Relaxed point defects in AgGaS2 (Pna21)

Each is one defect in a periodic cell, named by the atoms that it adds and removes. Nearby atoms may have rearranged, and its site needn't be the most stable one. Unless it was free, the lattice is the bulk crystal's, which may come from another functional.

One Ag vacancy (Ag15Ga16S32), relaxed in r2SCAN:
63
Lattice="-6.6321 -8.0424 6.4782 0 -16.0848 12.9564 13.2642 16.0848 0" pbc="T T T"
S 3.579 3.052 2.306
S 10.334 11.191 2.254
Ga -0.405 -0.981 3.195
Ga 6.182 7.02 3.218
Ag 9.377 9.053 3.258
S 2.951 -3.138 5.517
S -0.392 -0.87 5.502
S 9.57 4.914 5.52
S 6.259 7.162 5.515
S 2.629 1.169 5.641
S -3.972 -6.901 5.771
S -0.67 -5.137 5.821
S 5.953 2.891 5.781
Ga 7.071 1.012 6.449
Ga 3.731 2.979 6.426
Ga 0.444 -7.025 6.471
Ga -2.872 -5.027 6.521
Ag 0.599 -2.992 6.505
Ag 3.83 -0.899 6.451
Ag 7.203 5.009 6.52
Ag 10.501 7.062 6.595
S 7.011 0.877 8.749
S 0.396 -7.178 8.763
S 3.73 -4.901 8.762
S 10.348 3.145 8.756
S 0.647 -2.926 9.048
S 3.965 -1.134 9.005
S -5.961 -10.955 9.051
S -2.703 -9.101 9.099
Ga -3.742 -11.019 9.686
Ga -0.513 -9.068 9.687
Ag 2.755 -7.047 9.745
Ag -0.701 -5.063 9.71
Ga 2.854 -3.015 9.7
Ga 6.16 -1.017 9.695
Ag 9.371 1.003 9.742
Ag 6.041 3.012 9.769
S 2.922 -11.189 11.991
S -0.395 -8.932 11.995
S 9.563 -3.13 11.981
S 6.213 -0.867 11.993
S -3.986 -14.953 12.277
S -0.655 -13.22 12.282
S 2.646 -6.909 12.278
S 5.968 -5.154 12.262
Ga -2.851 -13.074 12.943
Ga 7.142 -7.027 12.907
Ga 3.779 -5.029 12.939
Ga 0.481 -15.092 12.997
Ag 0.566 -11.069 12.996
Ag 3.895 -9.051 12.98
Ag 7.203 -3.015 12.967
Ag 10.533 -1.003 12.979
S 7.029 -7.18 15.212
S 0.568 -15.239 15.26
S -5.968 -18.974 15.506
S -2.625 -17.212 15.509
S 0.649 -10.939 15.526
S 3.98 -9.18 15.513
Ga -3.766 -19.087 16.173
Ag -0.518 -13.168 16.195
Ga 2.87 -11.089 16.153
Ag 6.079 -5.039 16.229
